Relaxed crystal structures

CoTi7(CO3)16 (P-1), relaxed in r2SCAN:
{"group": "P-1", "cell": {"a": 9.633, "b": 9.829, "c": 9.856, "alpha": 109.21, "beta": 101.09, "gamma": 101.21}, "sites": [["Co", "1a", 0, 0, 0], ["Ti", "1g", 0, 0.5, 0.5], ["Ti", "2i", 0.2491, 0.1247, 0.6237], ["Ti", "2i", 0.2506, 0.6265, 0.1255], ["Ti", "2i", 0.4972, 0.2497, 0.2489], ["C", "2i", 0.0346, 0.3192, 0.0166], ["C", "2i", 0.0346, 0.821, 0.5171], ["C", "2i", 0.2123, 0.1052, 0.3019], ["C", "2i", 0.2155, 0.6076, 0.8037], ["C", "2i", 0.2815, 0.1391, 0.945], ["C", "2i", 0.2864, 0.6422, 0.4469], ["C", "2i", 0.4665, 0.4296, 0.736], ["C", "2i", 0.4667, 0.9291, 0.2322], ["O", "2i", 0.0033, 0.7974, 0.9527], ["O", "2i", 0.0047, 0.2971, 0.4551], ["O", "2i", 0.0574, 0.154, 0.5779], ["O", "2i", 0.0581, 0.6584, 0.0801], ["O", "2i", 0.0846, 0.0375, 0.2183], ["O", "2i", 0.0876, 0.5422, 0.7155], ["O", "2i", 0.1618, 0.4089, 0.0829], ["O", "2i", 0.1631, 0.9084, 0.5822], ["O", "2i", 0.1925, 0.5482, 0.4714], ["O", "2i", 0.1926, 0.0411, 0.9696], ["O", "2i", 0.2408, 0.167, 0.8278], ["O", "2i", 0.2492, 0.67, 0.3285], ["O", "2i", 0.2519, 0.5804, 0.9225], ["O", "2i", 0.255, 0.083, 0.4239], ["O", "2i", 0.305, 0.1988, 0.2745], ["O", "2i", 0.3097, 0.7013, 0.7793], ["O", "2i", 0.3378, 0.3428, 0.6716], ["O", "2i", 0.3379, 0.8419, 0.1668], ["O", "2i", 0.4099, 0.2068, 0.0329], ["O", "2i", 0.4145, 0.7071, 0.5348], ["O", "2i", 0.4416, 0.0973, 0.674], ["O", "2i", 0.4417, 0.5955, 0.1686], ["O", "2i", 0.493, 0.4531, 0.2929], ["O", "2i", 0.4939, 0.9524, 0.7948]]}

CoTi7(CO3)16 (P-1), relaxed in HSEsol:
{"group": "P-1", "cell": {"a": 9.824, "b": 9.875, "c": 9.919, "alpha": 103.01, "beta": 103.05, "gamma": 107.39}, "sites": [["Co", "1a", 0, 0, 0], ["Ti", "1e", 0.5, 0.5, 0], ["Ti", "2i", 0.1253, 0.6233, 0.2494], ["Ti", "2i", 0.2502, 0.2496, 0.4974], ["Ti", "2i", 0.3735, 0.8746, 0.7509], ["C", "2i", 0.0696, 0.7647, 0.5297], ["C", "2i", 0.1086, 0.3029, 0.2154], ["C", "2i", 0.1364, 0.9438, 0.2781], ["C", "2i", 0.1798, 0.4864, 0.9689], ["C", "2i", 0.3175, 0.0132, 0.0315], ["C", "2i", 0.3609, 0.554, 0.7172], ["C", "2i", 0.3894, 0.1952, 0.7809], ["C", "2i", 0.4305, 0.7401, 0.4709], ["O", "2i", 0.043, 0.2183, 0.088], ["O", "2i", 0.0434, 0.9705, 0.1854], ["O", "2i", 0.0525, 0.2128, 0.5059], ["O", "2i", 0.0908, 0.4239, 0.8409], ["O", "2i", 0.0928, 0.4291, 0.2544], ["O", "2i", 0.0988, 0.6783, 0.4343], ["O", "2i", 0.1527, 0.5749, 0.0644], ["O", "2i", 0.1579, 0.827, 0.6581], ["O", "2i", 0.1588, 0.8232, 0.2404], ["O", "2i", 0.1943, 0.2723, 0.3115], ["O", "2i", 0.1969, 0.039, 0.9986], ["O", "2i", 0.2019, 0.0335, 0.4054], ["O", "2i", 0.2988, 0.4645, 0.5895], ["O", "2i", 0.3013, 0.4626, 0.0039], ["O", "2i", 0.3035, 0.2218, 0.6826], ["O", "2i", 0.3375, 0.6756, 0.7499], ["O", "2i", 0.3422, 0.9229, 0.9352], ["O", "2i", 0.3429, 0.6789, 0.3421], ["O", "2i", 0.4026, 0.8283, 0.5658], ["O", "2i", 0.4097, 0.0778, 0.1579], ["O", "2i", 0.4111, 0.0727, 0.7498], ["O", "2i", 0.4479, 0.5273, 0.8146], ["O", "2i", 0.4489, 0.2853, 0.4928], ["O", "2i", 0.4522, 0.2855, 0.9082]]}

CuTi7(CO3)16 (P-1), relaxed in r2SCAN:
{"group": "P-1", "cell": {"a": 9.589, "b": 9.776, "c": 9.881, "alpha": 109.27, "beta": 101.18, "gamma": 100.54}, "sites": [["Cu", "1a", 0, 0, 0], ["Ti", "1g", 0, 0.5, 0.5], ["Ti", "2i", 0.2448, 0.6304, 0.128], ["Ti", "2i", 0.254, 0.1293, 0.6336], ["Ti", "2i", 0.4957, 0.2466, 0.2492], ["C", "2i", 0.0349, 0.0166, 0.3199], ["C", "2i", 0.0377, 0.5149, 0.8209], ["C", "2i", 0.2106, 0.3017, 0.1075], ["C", "2i", 0.2146, 0.8038, 0.6121], ["C", "2i", 0.2817, 0.9467, 0.1317], ["C", "2i", 0.2882, 0.4474, 0.6381], ["C", "2i", 0.4648, 0.7403, 0.4299], ["C", "2i", 0.4689, 0.2371, 0.9311], ["O", "2i", 0.0006, 0.4584, 0.2976], ["O", "2i", 0.0035, 0.0591, 0.2118], ["O", "2i", 0.0531, 0.5835, 0.1564], ["O", "2i", 0.059, 0.0862, 0.6669], ["O", "2i", 0.0841, 0.2159, 0.0348], ["O", "2i", 0.0867, 0.7168, 0.5442], ["O", "2i", 0.1588, 0.0809, 0.416], ["O", "2i", 0.1634, 0.5844, 0.9112], ["O", "2i", 0.1943, 0.4703, 0.5425], ["O", "2i", 0.2018, 0.9771, 0.0346], ["O", "2i", 0.236, 0.8322, 0.1653], ["O", "2i", 0.2494, 0.3317, 0.6711], ["O", "2i", 0.2504, 0.4256, 0.0881], ["O", "2i", 0.253, 0.9245, 0.5875], ["O", "2i", 0.3025, 0.274, 0.2019], ["O", "2i", 0.3068, 0.7766, 0.705], ["O", "2i", 0.3358, 0.6768, 0.3451], ["O", "2i", 0.3388, 0.1727, 0.8463], ["O", "2i", 0.4141, 0.0288, 0.2], ["O", "2i", 0.4172, 0.5329, 0.6996], ["O", "2i", 0.4389, 0.6739, 0.0999], ["O", "2i", 0.4426, 0.1673, 0.5985], ["O", "2i", 0.4923, 0.7869, 0.9494], ["O", "2i", 0.4935, 0.2851, 0.4515]]}

Ti(CO3)2 (P21/c), relaxed in HSEsol:
{"group": "P2_1/c", "cell": {"a": 4.711, "b": 7.942, "c": 6.699, "beta": 120.86}, "sites": [["Ti", "2a", 0, 0, 0], ["C", "4e", 0.3582, 0.1876, 0.7949], ["O", "4e", 0.2046, 0.0732, 0.8342], ["O", "4e", 0.2222, 0.169, 0.2255], ["O", "4e", 0.3617, 0.6617, 0.6796]]}

CrTi7(CO3)16 (P-1), relaxed in r2SCAN:
{"group": "P-1", "cell": {"a": 9.603, "b": 9.807, "c": 9.808, "alpha": 109.32, "beta": 100.99, "gamma": 101.01}, "sites": [["Cr", "1a", 0, 0, 0], ["Ti", "1g", 0, 0.5, 0.5], ["Ti", "2i", 0.2464, 0.1266, 0.6276], ["Ti", "2i", 0.2505, 0.627, 0.1265], ["Ti", "2i", 0.4972, 0.2485, 0.2466], ["C", "2i", 0.0363, 0.317, 0.0163], ["C", "2i", 0.0362, 0.8206, 0.5145], ["C", "2i", 0.21, 0.1071, 0.3002], ["C", "2i", 0.2149, 0.6083, 0.8043], ["C", "2i", 0.2811, 0.1366, 0.9465], ["C", "2i", 0.2862, 0.6416, 0.4476], ["C", "2i", 0.4658, 0.4297, 0.7353], ["C", "2i", 0.4674, 0.9285, 0.234], ["O", "2i", 0.0019, 0.8016, 0.9534], ["O", "2i", 0.0048, 0.2968, 0.4567], ["O", "2i", 0.0535, 0.1557, 0.5841], ["O", "2i", 0.0575, 0.6611, 0.0795], ["O", "2i", 0.082, 0.0383, 0.2115], ["O", "2i", 0.0862, 0.5438, 0.717], ["O", "2i", 0.1622, 0.4071, 0.0848], ["O", "2i", 0.1639, 0.9088, 0.5827], ["O", "2i", 0.1936, 0.5464, 0.4725], ["O", "2i", 0.1958, 0.0408, 0.9756], ["O", "2i", 0.2389, 0.1664, 0.8292], ["O", "2i", 0.2458, 0.0839, 0.4219], ["O", "2i", 0.2462, 0.6694, 0.3289], ["O", "2i", 0.2525, 0.5795, 0.9226], ["O", "2i", 0.3041, 0.2006, 0.2748], ["O", "2i", 0.3084, 0.7025, 0.7797], ["O", "2i", 0.3366, 0.3438, 0.6717], ["O", "2i", 0.3379, 0.842, 0.1693], ["O", "2i", 0.412, 0.2045, 0.031], ["O", "2i", 0.4145, 0.7073, 0.5345], ["O", "2i", 0.4404, 0.0985, 0.6726], ["O", "2i", 0.4417, 0.5963, 0.17], ["O", "2i", 0.4935, 0.4528, 0.2933], ["O", "2i", 0.4938, 0.9532, 0.7936]]}

Ti7V(CO3)16 (P-1), relaxed in r2SCAN:
{"group": "P-1", "cell": {"a": 9.638, "b": 9.818, "c": 9.858, "alpha": 109.16, "beta": 101.28, "gamma": 101.07}, "sites": [["Ti", "1a", 0, 0, 0], ["Ti", "2i", 0.2484, 0.6259, 0.1256], ["Ti", "2i", 0.2488, 0.1251, 0.6247], ["Ti", "2i", 0.4998, 0.7499, 0.7499], ["V", "1g", 0, 0.5, 0.5], ["C", "2i", 0.0351, 0.3208, 0.0156], ["C", "2i", 0.0348, 0.8189, 0.5185], ["C", "2i", 0.2135, 0.6065, 0.8013], ["C", "2i", 0.2158, 0.108, 0.304], ["C", "2i", 0.2813, 0.6406, 0.4468], ["C", "2i", 0.2848, 0.1419, 0.9461], ["C", "2i", 0.4659, 0.9293, 0.2349], ["C", "2i", 0.4669, 0.4287, 0.734], ["O", "2i", 0.0032, 0.2968, 0.4496], ["O", "2i", 0.005, 0.7967, 0.9556], ["O", "2i", 0.0558, 0.655, 0.0814], ["O", "2i", 0.0586, 0.1576, 0.5773], ["O", "2i", 0.0873, 0.5364, 0.7104], ["O", "2i", 0.088, 0.0421, 0.2157], ["O", "2i", 0.163, 0.4087, 0.0824], ["O", "2i", 0.1626, 0.9084, 0.5831], ["O", "2i", 0.1891, 0.5451, 0.4718], ["O", "2i", 0.192, 0.0476, 0.9713], ["O", "2i", 0.2427, 0.6668, 0.3279], ["O", "2i", 0.2463, 0.1693, 0.8277], ["O", "2i", 0.2486, 0.5828, 0.9224], ["O", "2i", 0.2538, 0.0808, 0.4225], ["O", "2i", 0.3067, 0.7008, 0.777], ["O", "2i", 0.3088, 0.2027, 0.2794], ["O", "2i", 0.3369, 0.8425, 0.1705], ["O", "2i", 0.3383, 0.3419, 0.6686], ["O", "2i", 0.4096, 0.706, 0.5342], ["O", "2i", 0.4131, 0.2073, 0.0338], ["O", "2i", 0.4409, 0.5973, 0.1717], ["O", "2i", 0.4418, 0.0961, 0.6706], ["O", "2i", 0.4937, 0.4527, 0.2933], ["O", "2i", 0.495, 0.9529, 0.7939]]}

NiTi7(CO3)16 (P-1), relaxed in r2SCAN:
{"group": "P-1", "cell": {"a": 9.714, "b": 9.773, "c": 9.9, "alpha": 102.89, "beta": 108.81, "gamma": 101.07}, "sites": [["Ni", "1a", 0, 0, 0], ["Ti", "1f", 0.5, 0, 0.5], ["Ti", "2i", 0.1366, 0.2428, 0.646], ["Ti", "2i", 0.2461, 0.496, 0.2462], ["Ti", "2i", 0.3624, 0.7609, 0.8646], ["C", "2i", 0.02, 0.036, 0.3112], ["C", "2i", 0.0564, 0.7298, 0.8906], ["C", "2i", 0.192, 0.7843, 0.3857], ["C", "2i", 0.2481, 0.5241, 0.5656], ["C", "2i", 0.2488, 0.4834, 0.9361], ["C", "2i", 0.2959, 0.2033, 0.1018], ["C", "2i", 0.4496, 0.2878, 0.6406], ["C", "2i", 0.4908, 0.9635, 0.1809], ["O", "2i", 0.0221, 0.4045, 0.1656], ["O", "2i", 0.0298, 0.8135, 0.9932], ["O", "2i", 0.0683, 0.7505, 0.4066], ["O", "2i", 0.0692, 0.0639, 0.2118], ["O", "2i", 0.0893, 0.0749, 0.7148], ["O", "2i", 0.0901, 0.1276, 0.4417], ["O", "2i", 0.1615, 0.7735, 0.8445], ["O", "2i", 0.1734, 0.4273, 0.6025], ["O", "2i", 0.1867, 0.3503, 0.8581], ["O", "2i", 0.2045, 0.0762, 0.025], ["O", "2i", 0.2213, 0.6876, 0.2978], ["O", "2i", 0.2342, 0.5302, 0.0599], ["O", "2i", 0.2645, 0.4847, 0.4401], ["O", "2i", 0.2653, 0.3032, 0.1844], ["O", "2i", 0.2807, 0.9128, 0.4503], ["O", "2i", 0.3036, 0.6575, 0.6467], ["O", "2i", 0.3279, 0.5727, 0.8938], ["O", "2i", 0.3449, 0.2492, 0.6891], ["O", "2i", 0.4026, 0.9491, 0.8348], ["O", "2i", 0.4139, 0.8416, 0.0837], ["O", "2i", 0.4276, 0.2293, 0.0957], ["O", "2i", 0.4626, 0.0014, 0.2994], ["O", "2i", 0.4704, 0.1912, 0.5447], ["O", "2i", 0.4712, 0.5796, 0.3127]]}

Ti(CO3)2 (P21/c), no spin, relaxed in r2SCAN:
{"group": "P2_1/c", "cell": {"a": 4.716, "b": 8.043, "c": 6.384, "beta": 120.24}, "sites": [["Ti", "2a", 0, 0, 0], ["C", "4e", 0.3688, 0.1927, 0.7991], ["O", "4e", 0.2078, 0.0735, 0.8237], ["O", "4e", 0.2386, 0.162, 0.2454], ["O", "4e", 0.3502, 0.6705, 0.6758]]}
